Relaxed structures from a DFT study of Mg at the coincidence interface of Al(111) with Ti-terminated TiN(111)

They can include metastable forms and reference structures, such as a clean host or a free molecule. Learned potentials proposed many of the starting structures, and made any amorphous part.

A periodic cell (255 Al and 1 Mg atoms), relaxed in r2SCAN:
256
Lattice="15.9786 0 0 0 15.9786 0 0 0 15.9786" pbc="T T T"
Al 0.003 0 0.001
Al 3.994 0 0.001
Al 7.985 0 0.001
Mg 11.983 0 0.001
Al 1.999 1.997 0.001
Al 5.988 1.997 0.001
Al 9.963 2.02 0.001
Al 14.003 2.02 0.001
Al 0.006 4.001 0.002
Al 3.994 3.995 0
Al 7.982 4.001 0.002
Al 11.983 3.996 0.003
Al 1.998 5.994 0.001
Al 5.989 5.994 0.001
Al 9.985 5.994 0.002
Al 13.981 5.994 0.002
Al 0.001 7.99 0.001
Al 3.994 7.99 0.001
Al 7.987 7.99 0.001
Al 11.983 7.99 0.001
Al 1.998 9.985 0.001
Al 5.989 9.985 0
Al 9.985 9.985 -0.001
Al 13.981 9.985 -0.001
Al 0.006 11.978 -0.001
Al 3.994 11.984 0.002
Al 7.982 11.978 -0.001
Al 11.983 11.983 -0.001
Al 1.999 13.982 0.001
Al 5.988 13.982 0.001
Al 9.963 13.96 0
Al 14.003 13.96 0
Al 1.999 0 1.997
Al 5.988 0 1.997
Al 9.963 0.001 2.02
Al 14.003 0.001 2.02
Al 0.008 2.001 2.001
Al 3.994 1.999 1.999
Al 7.979 2.001 2.001
Al 11.983 2.021 2.022
Al 1.998 3.997 1.999
Al 5.99 3.997 1.999
Al 9.982 4.003 2.002
Al 13.984 4.003 2.002
Al 0.001 5.994 1.999
Al 3.994 5.993 2
Al 7.987 5.994 1.999
Al 11.983 5.994 1.999
Al 1.997 7.989 1.999
Al 5.99 7.989 1.999
Al 9.986 7.988 2
Al 13.981 7.988 2
Al 0.001 9.985 2
Al 3.994 9.986 1.998
Al 7.986 9.985 2
Al 11.983 9.982 1.998
Al 1.998 11.983 1.998
Al 5.989 11.983 1.998
Al 9.982 11.975 2.003
Al 13.984 11.975 2.003
Al 0.007 13.977 2.002
Al 3.994 13.983 1.997
Al 7.981 13.977 2.002
Al 11.983 13.958 2.022
Al 0.006 0.002 4.002
Al 3.994 -0.001 3.996
Al 7.982 0.002 4.002
Al 11.983 0.002 3.997
Al 1.998 1.999 3.997
Al 5.99 1.999 3.997
Al 9.982 2.002 4.004
Al 13.984 2.002 4.004
Al 0 3.997 3.998
Al 3.994 3.996 3.997
Al 7.987 3.997 3.998
Al 11.983 4.002 4.002
Al 1.997 5.992 3.997
Al 5.991 5.992 3.997
Al 9.985 5.994 3.998
Al 13.982 5.994 3.998
Al -0.001 7.988 3.997
Al 3.994 7.988 3.997
Al 7.989 7.988 3.997
Al 11.983 7.989 3.998
Al 1.997 9.986 3.997
Al 5.991 9.986 3.997
Al 9.986 9.984 3.998
Al 13.98 9.984 3.998
Al 0.001 11.981 3.998
Al 3.994 11.983 3.996
Al 7.987 11.981 3.998
Al 11.983 11.976 4.004
Al 1.998 13.982 3.996
Al 5.989 13.982 3.996
Al 9.982 13.977 4.004
Al 13.984 13.977 4.004
Al 1.998 0 5.995
Al 5.989 0 5.995
Al 9.985 0.001 5.995
Al 13.981 0.001 5.995
Al 0.001 1.999 5.995
Al 3.994 2 5.994
Al 7.987 1.999 5.995
Al 11.983 1.999 5.995
Al 1.997 3.996 5.993
Al 5.991 3.996 5.993
Al 9.985 3.998 5.995
Al 13.982 3.998 5.995
Al -0.001 5.992 5.993
Al 3.994 5.992 5.993
Al 7.989 5.992 5.993
Al 11.983 5.994 5.995
Al 1.997 7.988 5.993
Al 5.991 7.988 5.993
Al 9.985 7.989 5.993
Al 13.981 7.989 5.993
Al -0.001 9.986 5.994
Al 3.994 9.985 5.994
Al 7.989 9.986 5.994
Al 11.983 9.984 5.995
Al 1.997 11.982 5.994
Al 5.991 11.982 5.994
Al 9.986 11.981 5.995
Al 13.98 11.981 5.995
Al 0.001 13.98 5.995
Al 3.994 13.981 5.994
Al 7.986 13.98 5.995
Al 11.983 13.981 5.997
Al 0.001 0 7.99
Al 3.994 0 7.99
Al 7.987 0 7.99
Al 11.983 0 7.99
Al 1.997 1.999 7.989
Al 5.99 1.999 7.989
Al 9.986 1.999 7.989
Al 13.981 1.999 7.989
Al -0.001 3.997 7.989
Al 3.994 3.997 7.989
Al 7.989 3.997 7.989
Al 11.983 3.998 7.989
Al 1.997 5.993 7.989
Al 5.991 5.993 7.989
Al 9.985 5.993 7.989
Al 13.981 5.993 7.989
Al 3.994 7.99 7.99
Al 7.989 7.99 7.99
Al 11.983 7.99 7.99
Al 15.977 7.99 7.99
Al 1.997 9.986 7.991
Al 5.991 9.986 7.991
Al 9.985 9.986 7.991
Al 13.981 9.986 7.991
Al -0.001 11.982 7.991
Al 3.994 11.982 7.991
Al 7.989 11.982 7.991
Al 11.983 11.982 7.991
Al 1.997 13.98 7.991
Al 5.99 13.98 7.991
Al 9.986 13.98 7.991
Al 13.981 13.98 7.991
Al 1.998 0 9.985
Al 5.989 0 9.985
Al 9.985 -0.001 9.985
Al 13.981 -0.001 9.985
Al 0.001 1.999 9.985
Al 3.994 1.998 9.986
Al 7.986 1.999 9.985
Al 11.983 1.998 9.983
Al 1.997 3.997 9.986
Al 5.991 3.997 9.986
Al 9.986 3.998 9.984
Al 13.98 3.998 9.984
Al -0.001 5.994 9.986
Al 3.994 5.994 9.986
Al 7.989 5.994 9.986
Al 11.983 5.995 9.985
Al 1.997 7.991 9.987
Al 5.991 7.991 9.987
Al 9.985 7.99 9.987
Al 13.981 7.99 9.987
Al -0.001 9.987 9.987
Al 3.994 9.987 9.987
Al 7.989 9.987 9.987
Al 11.983 9.985 9.985
Al 1.997 11.983 9.987
Al 5.991 11.983 9.987
Al 9.985 11.982 9.985
Al 13.982 11.982 9.985
Al 0.001 13.98 9.985
Al 3.994 13.979 9.986
Al 7.987 13.98 9.985
Al 11.983 13.98 9.985
Al 0.005 -0.001 11.978
Al 3.994 0.001 11.984
Al 7.982 -0.001 11.978
Al 1.998 1.997 11.984
Al 5.989 1.997 11.984
Al 9.982 2.002 11.976
Al 13.984 2.002 11.976
Al 0.001 3.998 11.982
Al 3.994 3.996 11.983
Al 7.987 3.998 11.982
Al 11.983 4.003 11.976
Al 1.997 5.994 11.983
Al 5.991 5.994 11.983
Al 9.986 5.995 11.981
Al 13.98 5.995 11.981
Al -0.001 7.991 11.982
Al 3.994 7.991 11.982
Al 7.989 7.991 11.982
Al 11.983 7.99 11.982
Al 1.997 9.987 11.983
Al 5.991 9.987 11.983
Al 9.985 9.985 11.982
Al 13.982 9.985 11.982
Al 0 11.982 11.982
Al 3.994 11.983 11.983
Al 7.987 11.982 11.982
Al 11.983 11.977 11.978
Al 1.998 13.98 11.983
Al 5.99 13.98 11.983
Al 9.982 13.977 11.976
Al 13.984 13.977 11.976
Al 11.983 15.977 11.983
Al 1.999 0 13.983
Al 5.988 0 13.982
Al 9.963 -0.001 13.96
Al 14.003 -0.001 13.96
Al 0.007 2.002 13.977
Al 3.994 1.996 13.983
Al 7.981 2.002 13.977
Al 11.983 2.021 13.958
Al 1.998 3.996 13.982
Al 5.989 3.996 13.982
Al 9.982 4.004 13.977
Al 13.984 4.004 13.977
Al 0.001 5.995 13.98
Al 3.994 5.994 13.981
Al 7.986 5.995 13.98
Al 11.983 5.997 13.981
Al 1.997 7.991 13.98
Al 5.99 7.991 13.98
Al 9.986 7.991 13.98
Al 13.981 7.991 13.98
Al 0.001 9.985 13.98
Al 3.994 9.986 13.98
Al 7.987 9.985 13.98
Al 11.983 9.985 13.981
Al 1.998 11.982 13.981
Al 5.99 11.983 13.981
Al 9.982 11.976 13.977
Al 13.984 11.976 13.977
Al 0.008 13.979 13.979
Al 3.994 13.98 13.981
Al 7.979 13.979 13.979
Al 11.983 13.958 13.958

A periodic cell (256 Al and 1 Mg atoms), relaxed in r2SCAN:
257
Lattice="15.9786 0 0 0 15.9786 0 0 0 15.9786" pbc="T T T"
Al 1.984 2 0.037
Al 9.959 1.999 0.005
Al 3.977 4.039 0.034
Al 7.986 4.005 0.013
Al 11.939 4.007 0.02
Al 15.958 4.046 0.042
Al 5.981 6.006 0.013
Al 9.964 6.003 0.01
Al 13.95 6.012 0.019
Al 3.974 8.001 0.013
Al 7.969 7.994 0.007
Al 11.96 7.996 0.008
Al 15.959 8.004 0.016
Al 1.976 9.983 0.005
Al 5.971 9.985 0.011
Al 9.964 9.985 0.006
Al 13.959 9.985 0.011
Al 3.973 11.97 0.013
Al 7.97 11.977 0.007
Al 11.96 11.975 0.007
Al 15.957 11.967 0.016
Al 5.981 13.965 0.012
Al 9.964 13.969 0.009
Al 13.949 13.957 0.021
Al 3.975 15.937 0.031
Al 15.961 15.928 0.041
Al 7.986 15.969 0.012
Al 11.94 15.965 0.02
Al 6.058 1.995 0.084
Al 13.87 1.998 0.086
Al 3.985 1.998 2.001
Al 7.992 1.997 2.025
Al 11.935 1.997 2.026
Al 15.949 1.999 1.998
Al 1.978 4.001 2.011
Al 5.978 4.009 2.012
Al 9.963 4.002 2.005
Al 13.952 4.009 2.014
Al 3.974 6.006 2.008
Al 7.969 6 2.001
Al 11.96 6.001 2.003
Al 15.959 6.008 2.011
Al 1.976 7.989 1.996
Al 5.971 7.995 2.002
Al 9.966 7.994 2.001
Al 13.96 7.997 2.004
Al 3.973 9.984 2.002
Al 7.97 9.985 2.001
Al 11.959 9.985 2.001
Al 15.959 9.985 2.002
Al 1.976 11.981 1.997
Al 5.973 11.974 2.003
Al 9.965 11.977 2
Al 13.957 11.973 2.005
Al 3.973 13.964 2.007
Al 7.97 13.971 2.001
Al 11.96 13.97 2.002
Al 15.958 13.962 2.011
Al 1.979 15.972 2.01
Al 5.978 15.964 2.012
Al 9.962 15.968 2.004
Al 13.952 15.964 2.015
Al 1.977 1.996 3.992
Al 5.977 1.996 3.993
Al 9.963 1.996 3.992
Al 13.953 1.996 3.992
Al 3.977 3.996 3.991
Al 7.971 4.004 3.992
Al 11.957 4.005 3.992
Al 15.955 3.996 3.991
Al 1.976 5.998 3.99
Al 5.971 6.004 3.992
Al 9.964 5.999 3.992
Al 13.959 6.004 3.992
Al 3.973 7.995 3.991
Al 7.97 7.994 3.992
Al 11.959 7.994 3.992
Al 15.959 7.995 3.992
Al 1.976 9.985 3.992
Al 5.97 9.985 3.992
Al 9.965 9.985 3.992
Al 13.96 9.985 3.992
Al 3.973 11.975 3.993
Al 7.969 11.976 3.992
Al 11.959 11.977 3.992
Al 15.959 11.975 3.993
Al 1.976 13.972 3.994
Al 5.971 13.967 3.993
Al 9.964 13.971 3.992
Al 13.959 13.966 3.992
Al 3.977 15.974 3.994
Al 7.971 15.967 3.993
Al 11.957 15.965 3.993
Al 15.955 15.974 3.994
Al 3.985 1.994 5.984
Al 7.992 1.995 5.96
Al 11.934 1.995 5.958
Al 15.948 1.993 5.986
Al 1.978 3.999 5.975
Al 5.978 4.007 5.973
Al 9.962 4.002 5.98
Al 13.952 4.006 5.97
Al 3.973 6.006 5.977
Al 7.97 5.999 5.984
Al 11.96 6 5.982
Al 15.957 6.009 5.974
Al 1.976 7.99 5.988
Al 5.973 7.996 5.981
Al 9.965 7.993 5.985
Al 13.957 7.998 5.98
Al 3.973 9.986 5.982
Al 7.969 9.985 5.983
Al 11.959 9.985 5.984
Al 15.959 9.986 5.982
Al 1.976 11.981 5.988
Al 5.971 11.976 5.983
Al 9.966 11.976 5.983
Al 13.959 11.973 5.98
Al 3.974 13.964 5.977
Al 7.968 13.97 5.984
Al 11.96 13.97 5.982
Al 15.958 13.962 5.974
Al 1.978 15.97 5.974
Al 5.977 15.961 5.973
Al 9.963 15.968 5.98
Al 13.952 15.962 5.971
Al 1.984 1.992 7.948
Al 6.058 1.996 7.901
Al 13.87 1.993 7.899
Al 15.961 4.042 7.944
Al 15.958 15.925 7.943
Al 9.958 1.992 7.98
Al 3.975 4.034 7.953
Al 7.985 4.001 7.973
Al 11.94 4.005 7.965
Al 1.979 5.985 7.992
Al 5.981 6.005 7.973
Al 9.964 6.001 7.976
Al 13.949 6.013 7.964
Al 3.973 8 7.971
Al 7.97 7.994 7.978
Al 11.96 7.995 7.977
Al 15.958 8.004 7.969
Al 1.976 9.987 7.979
Al 5.971 9.986 7.974
Al 9.964 9.985 7.978
Al 13.959 9.985 7.973
Al 3.974 11.97 7.971
Al 7.968 11.976 7.978
Al 11.96 11.975 7.977
Al 15.958 11.967 7.969
Al 1.978 13.984 7.992
Al 5.981 13.964 7.971
Al 9.964 13.967 7.974
Al 13.949 13.958 7.965
Al 3.976 15.931 7.951
Al 7.986 15.966 7.971
Al 11.939 15.963 7.964
Al 4.135 1.996 9.697
Al 15.818 1.996 9.667
Al 13.912 4.048 9.929
Al 3.975 6.024 9.944
Al 15.961 6.034 9.935
Al 3.976 13.944 9.938
Al 15.958 13.936 9.932
Al 6.016 15.943 9.95
Al 13.912 15.92 9.927
Al 7.967 1.994 9.985
Al 11.941 1.993 9.961
Al 6.017 4.022 9.956
Al 9.959 3.998 9.98
Al 7.986 6.005 9.976
Al 11.94 6.013 9.972
Al 1.979 8.003 9.979
Al 5.978 8.005 9.971
Al 9.962 7.997 9.975
Al 13.952 8.008 9.971
Al 3.977 9.987 9.981
Al 7.971 9.986 9.974
Al 11.957 9.986 9.972
Al 15.955 9.986 9.981
Al 1.978 11.967 9.977
Al 5.977 11.966 9.969
Al 9.963 11.973 9.975
Al 13.952 11.964 9.969
Al 7.986 13.964 9.973
Al 11.939 13.957 9.97
Al 9.957 15.972 9.979
Al 1.986 0.083 10.068
Al 1.986 3.908 10.069
Al 7.967 -0.001 11.98
Al 0.786 1.996 11.982
Al 3.139 1.996 11.982
Al 5.938 1.996 11.982
Al 9.963 1.996 11.982
Mg 13.985 1.996 11.982
Al 7.968 3.993 11.983
Al 11.941 4.017 11.984
Al 4.135 4.28 11.982
Al 15.818 4.311 11.981
Al 1.984 6.03 11.985
Al 9.959 5.998 11.985
Al 6.058 6.077 11.981
Al 13.87 6.079 11.984
Al 3.985 7.994 11.983
Al 7.992 8.018 11.982
Al 11.935 8.019 11.983
Al 15.949 7.991 11.984
Al 1.977 9.985 11.982
Al 5.977 9.986 11.982
Al 9.963 9.985 11.982
Al 13.953 9.985 11.982
Al 3.985 11.977 11.98
Al 7.992 11.953 11.981
Al 11.935 11.951 11.98
Al 15.948 11.979 11.979
Al 1.984 13.941 11.978
Al 6.058 13.894 11.982
Al 13.87 13.892 11.979
Al 9.958 13.973 11.978
Al 4.135 15.69 11.982
Al 15.818 15.66 11.982
Al 11.941 15.954 11.979
Al 1.986 0.084 13.894
Al 1.988 3.909 13.895
Al 7.968 1.998 13.979
Al 11.941 1.998 14.002
Al 6.016 4.028 14.014
Al 9.958 3.998 13.984
Al 13.913 4.051 14.036
Al 3.977 6.027 14.025
Al 7.986 6.006 13.991
Al 11.939 6.013 13.993
Al 15.958 6.035 14.031
Al 1.978 8.004 13.986
Al 5.978 8.005 13.995
Al 9.963 7.998 13.988
Al 13.952 8.007 13.995
Al 3.977 9.984 13.982
Al 7.971 9.985 13.99
Al 11.957 9.985 13.991
Al 15.955 9.983 13.982
Al 1.978 11.968 13.984
Al 5.978 11.965 13.993
Al 9.962 11.973 13.988
Al 13.952 11.963 13.992
Al 3.975 13.946 14.02
Al 15.961 13.937 14.028
Al 7.985 13.966 13.987
Al 11.94 13.957 13.991
Al 6.017 15.949 14.008
Al 13.912 15.922 14.034
Al 9.959 15.973 13.983
Al 4.135 1.996 14.266
Al 15.818 1.995 14.296
Al 1.978 5.986 15.972
Al 1.979 13.985 15.971

A periodic cell (76 Al, 1 Mg, 36 N and 48 Ti atoms), relaxed in r2SCAN with the first 37 atoms held:
161
Lattice="9.8873 2.4465 0 -7.0623 7.3394 0 0 0 23.5013" pbc="T T T"
N 0.51 1.651 18.989
N 8.289 2.084 19.009
N -2.309 2.472 18.959
N 5.453 2.889 18.996
N 2.589 3.69 18.996
N -0.232 4.516 18.959
N -3.041 5.292 18.959
N 4.726 5.708 18.989
N -5.85 6.094 19.009
N 1.867 6.548 19.009
N -0.931 7.368 18.989
N -3.736 8.148 18.996
Ti -0.648 2.906 20.138
Ti -3.495 3.637 20.138
Ti -1.439 5.737 20.138
Ti 3.514 6.868 20.136
Ti -6.95 7.361 20.136
Ti 0.68 7.838 20.136
Ti 4.964 1.277 20.159
Ti 2.175 2.038 20.159
Ti 7.121 3.331 20.173
Ti 4.229 4.073 20.159
Ti 1.371 4.913 20.173
Ti -4.187 6.482 20.173
Al 6.525 2.104 22.445
Al 3.789 2.462 22.415
Al 0.879 2.618 22.442
Al 5.379 4.905 22.442
Al 2.732 5.011 22.445
Al -1.953 7.204 22.442
Al -4.951 7.612 22.445
Al -1.913 2.465 22.463
Al -0.424 4.862 22.463
Al -3.245 4.953 22.463
Al 9.144 2.446 22.593
Al 1.126 7.108 22.593
Al 3.923 7.619 22.593
Al -0.483 1.667 1.29
Al 2.352 1.697 1.281
Al 5.164 1.653 1.283
Al -1.876 4.115 1.283
Al 0.984 4.12 1.268
Al 3.8 4.107 1.286
Al 6.584 4.083 1.278
Al -0.454 6.547 1.29
Al -6.138 6.611 1.345
Al -3.315 6.591 1.266
Al 2.418 6.551 1.35
Al 5.194 6.578 1.299
Al 0.912 8.965 1.346
Al 0.941 0.886 3.606
Al -0.474 3.316 3.568
Al 2.352 3.311 3.598
Al 5.161 3.318 3.593
Al 7.981 3.323 3.589
Al 0.938 5.748 3.592
Al -4.699 5.78 3.586
Al -1.891 5.773 3.569
Al 3.771 5.752 3.607
Al 6.582 5.764 3.575
Al -3.299 8.224 3.592
Al -0.499 8.21 3.604
Al 2.347 8.216 3.612
Al -1.91 2.53 5.892
Al 0.913 2.538 5.905
Al 3.754 2.533 5.94
Al 6.553 2.528 5.9
Al 9.391 2.543 5.879
Al -3.306 4.962 5.891
Al -0.508 4.964 5.879
Al 2.342 4.954 5.903
Al 5.168 4.965 5.915
Al -4.72 7.418 5.901
Al -1.918 7.417 5.916
Al 0.907 7.406 5.867
Al 3.764 7.407 5.868
Al -6.192 6.608 8.117
Al 2.365 6.616 8.103
Al 0.883 9.013 8.114
Al -0.595 1.71 8.213
Al 0.913 4.196 8.21
Al 6.547 4.152 8.224
Al -3.317 6.609 8.245
Al -0.47 6.554 8.175
Al 5.184 6.665 8.2
Al 5.169 1.655 8.272
Mg 2.279 1.756 8.314
Al -1.915 4.161 8.257
Al 3.799 4.218 8.269
Al -2.289 2.493 10.625
Al 5.467 2.955 10.633
Al 2.528 3.688 10.622
Al -0.269 4.534 10.63
Al -3.032 5.264 10.633
Al 4.683 5.716 10.65
Al 0.506 1.592 10.656
Al 8.316 2.094 10.678
Al -5.821 6.077 10.667
Al 1.854 6.552 10.676
Al -0.876 7.429 10.654
Al -3.637 8.094 10.654
Ti 2.153 2.05 12.843
Ti 0.033 0.015 12.874
Ti 4.977 1.254 12.86
Ti -0.675 2.873 12.862
Ti 7.089 3.287 12.864
Ti -3.51 3.685 12.864
Ti 4.252 4.094 12.851
Ti 1.433 4.908 12.86
Ti -1.388 5.737 12.863
Ti -4.207 6.541 12.868
Ti 3.552 6.947 12.872
Ti 0.734 7.773 12.875
N 1.68 0.424 14.03
N -1.147 1.242 14.026
N 6.621 1.657 14.033
N 3.791 2.465 14.029
N 0.972 3.274 14.023
N -1.858 4.097 14.02
N 5.905 4.502 14.025
N -4.685 4.907 14.027
N 3.079 5.316 14.029
N 0.26 6.137 14.026
N -2.561 6.956 14.028
N 2.381 8.172 14.034
Ti 3.321 0.834 15.242
Ti 0.501 1.649 15.24
Ti 8.27 2.059 15.246
Ti -2.325 2.464 15.239
Ti 5.442 2.874 15.242
Ti 2.613 3.688 15.239
Ti -0.211 4.507 15.239
Ti -3.037 5.317 15.24
Ti 4.731 5.723 15.241
Ti -5.86 6.129 15.246
Ti 1.906 6.544 15.245
Ti -0.917 7.361 15.243
N 0.031 0.015 16.512
N 4.969 1.246 16.512
N 2.147 2.053 16.511
N -0.677 2.871 16.499
N 7.09 3.284 16.507
N -3.51 3.683 16.5
N 4.256 4.093 16.511
N 1.432 4.911 16.506
N -1.39 5.73 16.5
N -4.211 6.537 16.507
N 3.551 6.945 16.512
N 0.73 7.771 16.512
Ti -1.145 1.236 17.78
Ti 6.621 1.661 17.778
Ti 3.79 2.463 17.778
Ti 0.969 3.274 17.774
Ti -1.86 4.094 17.764
Ti 5.904 4.5 17.775
Ti -4.693 4.903 17.78
Ti 3.069 5.315 17.777
Ti 0.258 6.141 17.78
Ti -2.565 6.952 17.775
Ti -5.383 7.752 17.778
Ti 2.377 8.171 17.785

A periodic cell (76 Al, 1 Mg, 36 N and 48 Ti atoms), relaxed in r2SCAN with the first 37 atoms held:
161
Lattice="9.8873 2.4465 0 -7.0623 7.3394 0 0 0 23.5013" pbc="T T T"
N 0.51 1.651 18.989
N 8.289 2.084 19.009
N -2.309 2.472 18.959
N 5.453 2.889 18.996
N 2.589 3.69 18.996
N -0.232 4.516 18.959
N -3.041 5.292 18.959
N 4.726 5.708 18.989
N -5.85 6.094 19.009
N 1.867 6.548 19.009
N -0.931 7.368 18.989
N -3.736 8.148 18.996
Ti -0.648 2.906 20.138
Ti -3.495 3.637 20.138
Ti -1.439 5.737 20.138
Ti 3.514 6.868 20.136
Ti -6.95 7.361 20.136
Ti 0.68 7.838 20.136
Ti 4.964 1.277 20.159
Ti 2.175 2.038 20.159
Ti 7.121 3.331 20.173
Ti 4.229 4.073 20.159
Ti 1.371 4.913 20.173
Ti -4.187 6.482 20.173
Al 6.525 2.104 22.445
Al 3.789 2.462 22.415
Al 0.879 2.618 22.442
Al 5.379 4.905 22.442
Al 2.732 5.011 22.445
Al -1.953 7.204 22.442
Al -4.951 7.612 22.445
Al -1.913 2.465 22.463
Al -0.424 4.862 22.463
Al -3.245 4.953 22.463
Al 9.144 2.446 22.593
Al 1.126 7.108 22.593
Al 3.923 7.619 22.593
Al 5.153 1.637 1.28
Al -0.495 1.654 1.292
Al 2.34 1.682 1.28
Al -1.891 4.102 1.283
Al 0.971 4.102 1.27
Al 3.787 4.09 1.288
Al 6.57 4.067 1.276
Al -0.465 6.531 1.287
Al 2.406 6.534 1.349
Al -6.149 6.597 1.345
Al -3.324 6.576 1.267
Al 5.182 6.563 1.298
Al 0.901 8.949 1.342
Al 0.919 0.865 3.603
Al -0.492 3.291 3.577
Al 2.331 3.284 3.599
Al 5.14 3.29 3.592
Al 7.959 3.298 3.584
Al -1.905 5.748 3.571
Al 0.918 5.721 3.592
Al 3.751 5.728 3.607
Al 6.564 5.737 3.569
Al -4.722 5.756 3.59
Al -3.321 8.203 3.593
Al -0.516 8.185 3.597
Al 2.328 8.189 3.61
Al -1.935 2.502 5.894
Al 0.89 2.502 5.921
Al 6.527 2.502 5.896
Al 9.353 2.513 5.865
Al -3.337 4.928 5.877
Al -0.536 4.931 5.899
Al 2.312 4.918 5.898
Al 5.139 4.92 5.905
Al -4.762 7.401 5.901
Al -1.931 7.395 5.905
Al 0.887 7.372 5.863
Al 3.737 7.38 5.874
Al 3.715 2.49 5.957
Al -6.26 6.609 8.111
Al 2.341 6.565 8.099
Al 0.858 8.986 8.109
Al -0.598 1.681 8.212
Al 0.914 4.121 8.223
Al 6.527 4.117 8.223
Al -0.458 6.523 8.18
Al 5.14 6.581 8.175
Al 2.243 1.73 8.296
Al 5.133 1.662 8.272
Al -1.924 4.109 8.273
Al 3.756 4.149 8.254
Mg -3.387 6.594 8.281
Al 0.526 1.61 10.648
Al -2.286 2.471 10.626
Al 5.479 2.953 10.637
Al 2.529 3.688 10.629
Al -0.252 4.532 10.633
Al 4.688 5.697 10.65
Al -5.787 6.061 10.641
Al -0.919 7.419 10.645
Al 3.375 0.858 10.652
Al 8.326 2.095 10.665
Al -2.998 5.219 10.669
Al 1.849 6.561 10.671
Ti 0.041 0.018 12.863
Ti 4.977 1.259 12.86
Ti 2.151 2.058 12.855
Ti -0.674 2.874 12.863
Ti 7.093 3.288 12.864
Ti -3.509 3.684 12.869
Ti 4.255 4.095 12.854
Ti 1.439 4.913 12.863
Ti -1.38 5.737 12.871
Ti -4.198 6.549 12.858
Ti 3.558 6.952 12.864
Ti 0.734 7.777 12.867
N 1.684 0.424 14.028
N -1.142 1.241 14.023
N 6.623 1.658 14.031
N 3.794 2.468 14.032
N 0.971 3.28 14.027
N -1.856 4.098 14.022
N 5.908 4.502 14.028
N -4.681 4.913 14.025
N 3.084 5.32 14.029
N 0.266 6.141 14.027
N -2.558 6.958 14.028
N 2.383 8.175 14.027
Ti 3.324 0.834 15.242
Ti 0.502 1.649 15.24
Ti 8.272 2.061 15.242
Ti -2.323 2.465 15.24
Ti 5.443 2.876 15.243
Ti 2.615 3.69 15.242
Ti -0.208 4.507 15.241
Ti -3.035 5.319 15.241
Ti 4.732 5.725 15.241
Ti -5.858 6.132 15.241
Ti 1.908 6.547 15.242
Ti -0.914 7.364 15.243
N 0.033 0.016 16.51
N 4.971 1.247 16.512
N 2.149 2.054 16.511
N -0.676 2.872 16.5
N 7.092 3.284 16.507
N -3.508 3.684 16.5
N 4.258 4.094 16.512
N 1.433 4.913 16.506
N -1.389 5.731 16.5
N -4.21 6.537 16.507
N 3.552 6.947 16.51
N 0.732 7.772 16.511
Ti -1.144 1.236 17.78
Ti 6.622 1.661 17.778
Ti 3.791 2.463 17.779
Ti 0.969 3.275 17.775
Ti -1.859 4.094 17.765
Ti 5.904 4.501 17.775
Ti -4.692 4.903 17.779
Ti 3.07 5.316 17.778
Ti 0.258 6.142 17.78
Ti -2.564 6.953 17.775
Ti -5.382 7.753 17.777
Ti 2.378 8.171 17.784
